Relaxed crystal structures

La3Nb8O24 (C2/m), relaxed in r2SCAN:
{"group": "C2/m", "cell": {"a": 15.712, "b": 7.836, "c": 8.886, "beta": 116.19}, "sites": [["La", "2a", 0, 0, 0], ["La", "4i", 0.2478, 0, -0.0004], ["Nb", "8j", 0.0581, 0.2539, 0.7392], ["Nb", "8j", 0.1882, 0.2529, 0.2607], ["O", "4f", 0.25, 0.25, 0.5], ["O", "4h", 0, 0.2662, 0.5], ["O", "4i", 0.0658, 0, 0.7561], ["O", "4i", 0.1862, 0, 0.2387], ["O", "4i", 0.315, 0, 0.7775], ["O", "4i", 0.4245, 0, 0.2172], ["O", "8j", 0.0579, 0.2398, 0.232], ["O", "8j", 0.1279, 0.2232, -0.0002], ["O", "8j", 0.1943, 0.2498, 0.7769]]}

LaNbSi (P4/nmm), relaxed in r2SCAN:
{"group": "P4/nmm", "origin": 2, "cell": {"a": 4.076, "c": 8.453}, "sites": [["La", "2c", 0.25, 0.25, 0.3501], ["Nb", "2a", 0.75, 0.25, 0], ["Si", "2c", 0.25, 0.25, 0.7895]]}

LaNbSi (P4/nmm), no spin, relaxed in r2SCAN:
{"group": "P4/nmm", "origin": 2, "cell": {"a": 4.066, "c": 8.437}, "sites": [["La", "2c", 0.25, 0.25, 0.3486], ["Nb", "2a", 0.75, 0.25, 0], ["Si", "2c", 0.25, 0.25, 0.7878]]}

LaNbSi (P4/nmm), relaxed in PBEsol:
{"group": "P4/nmm", "origin": 2, "cell": {"a": 4.008, "c": 8.288}, "sites": [["La", "2c", 0.25, 0.25, 0.354], ["Nb", "2a", 0.75, 0.25, 0], ["Si", "2c", 0.25, 0.25, 0.7836]]}

LaNbGe3 (P63/mmc), relaxed in r2SCAN:
{"group": "P6_3/mmc", "cell": {"a": 6.387, "c": 5.886}, "sites": [["La", "2c", "1/3", "2/3", 0.25], ["Nb", "2a", 0, 0, 0], ["Ge", "6h", 0.7994, 0.5988, 0.25]]}

Li8La4TiNb7O28 (Cm), relaxed in r2SCAN:
{"group": "Cm", "cell": {"a": 7.893, "b": 7.907, "c": 18.183, "beta": 90.02}, "sites": [["Li", "2a", 0, 0, 0], ["Li", "2a", 0.0029, 0, 0.5231], ["Li", "2a", 0.4886, 0, 0.4952], ["Li", "2a", 0.4974, 0, 0.0286], ["Li", "4b", 0.2477, 0.2452, 0.505], ["Li", "4b", 0.2492, 0.2494, 0.0163], ["La", "2a", 0.2413, 0, 0.762], ["La", "2a", 0.7571, 0, 0.762], ["La", "4b", 0.4982, 0.2423, 0.2689], ["Ti", "2a", 0.2471, 0, 0.3793], ["Nb", "2a", 0.2469, 0, 0.1495], ["Nb", "2a", 0.7511, 0, 0.1482], ["Nb", "2a", 0.7506, 0, 0.3804], ["Nb", "4b", 0.4993, 0.2481, 0.6446], ["Nb", "4b", 0.4994, 0.248, 0.8794], ["O", "2a", 0.2255, 0, 0.0468], ["O", "2a", 0.2288, 0, 0.4779], ["O", "2a", 0.2955, 0, 0.2629], ["O", "2a", 0.4988, 0, 0.3809], ["O", "2a", 0.4988, 0, 0.6773], ["O", "2a", 0.4993, 0, 0.8471], ["O", "2a", 0.4995, 0, 0.1426], ["O", "2a", 0.7038, 0, 0.2631], ["O", "2a", 0.7715, 0, 0.4817], ["O", "2a", 0.7739, 0, 0.0461], ["O", "2a", 0.9987, 0, 0.1797], ["O", "2a", 1.0003, 0, 0.6421], ["O", "2a", 0.9995, 0, 0.8835], ["O", "2a", 0.9991, 0, 0.3493], ["O", "4b", 0.2493, 0.2505, 0.6653], ["O", "4b", 0.2493, 0.2501, 0.8599], ["O", "4b", 0.249, 0.2505, 0.1651], ["O", "4b", 0.2493, 0.2496, 0.3625], ["O", "4b", 0.4988, 0.2272, 0.5436], ["O", "4b", 0.4993, 0.226, 0.9809], ["O", "4b", 0.4993, 0.2979, 0.7626]]}

Li8La4TiNb7O28 (Pm), relaxed in r2SCAN:
{"group": "Pm", "cell": {"a": 5.597, "b": 5.58, "c": 18.101, "beta": 90.02}, "sites": [["Li", "2c", 0.25, 0.2422, 0.488], ["Li", "2c", 0.2589, 0.2488, 0.0201], ["Li", "2c", 0.763, 0.2456, 0.5117], ["Li", "2c", 0.7609, 0.2493, 0.9945], ["La", "1a", 0.5025, 0, 0.261], ["La", "1b", 0.0163, 0.5, 0.261], ["La", "1a", 1.0028, 0, 0.7543], ["La", "1b", 0.5177, 0.5, 0.7543], ["Ti", "1a", 0.0068, 0, 0.372], ["Nb", "1a", 0.0063, 0, 0.1409], ["Nb", "1b", 0.5128, 0.5, 0.3732], ["Nb", "1b", 0.5146, 0.5, 0.1396], ["Nb", "1a", 0.5062, 0, 0.8724], ["Nb", "1a", 0.5067, 0, 0.6364], ["Nb", "1b", 0.0145, 0.5, 0.8724], ["Nb", "1b", 0.0137, 0.5, 0.6364], ["O", "1a", 0.0733, 0, 0.2548], ["O", "1b", 0.4479, 0.5, 0.2551], ["O", "1a", 0.5733, 0, 0.7551], ["O", "1b", 0.9471, 0.5, 0.7551], ["O", "1a", 0.9776, 0, 0.4707], ["O", "1a", 0.97, 0, 0.0383], ["O", "1b", 0.5462, 0.5, 0.4746], ["O", "1b", 0.5518, 0.5, 0.0375], ["O", "1a", 0.4702, 0, 0.9739], ["O", "1a", 0.4733, 0, 0.5353], ["O", "1b", 0.0506, 0.5, 0.9739], ["O", "1b", 0.0464, 0.5, 0.5353], ["O", "2c", 0.2603, 0.2493, 0.369], ["O", "2c", 0.2608, 0.2503, 0.1391], ["O", "2c", 0.7606, 0.25, 0.3443], ["O", "2c", 0.7599, 0.2504, 0.169], ["O", "2c", 0.7604, 0.2499, 0.8703], ["O", "2c", 0.7605, 0.2497, 0.6405], ["O", "2c", 0.2603, 0.25, 0.8417], ["O", "2c", 0.2602, 0.25, 0.6674]]}
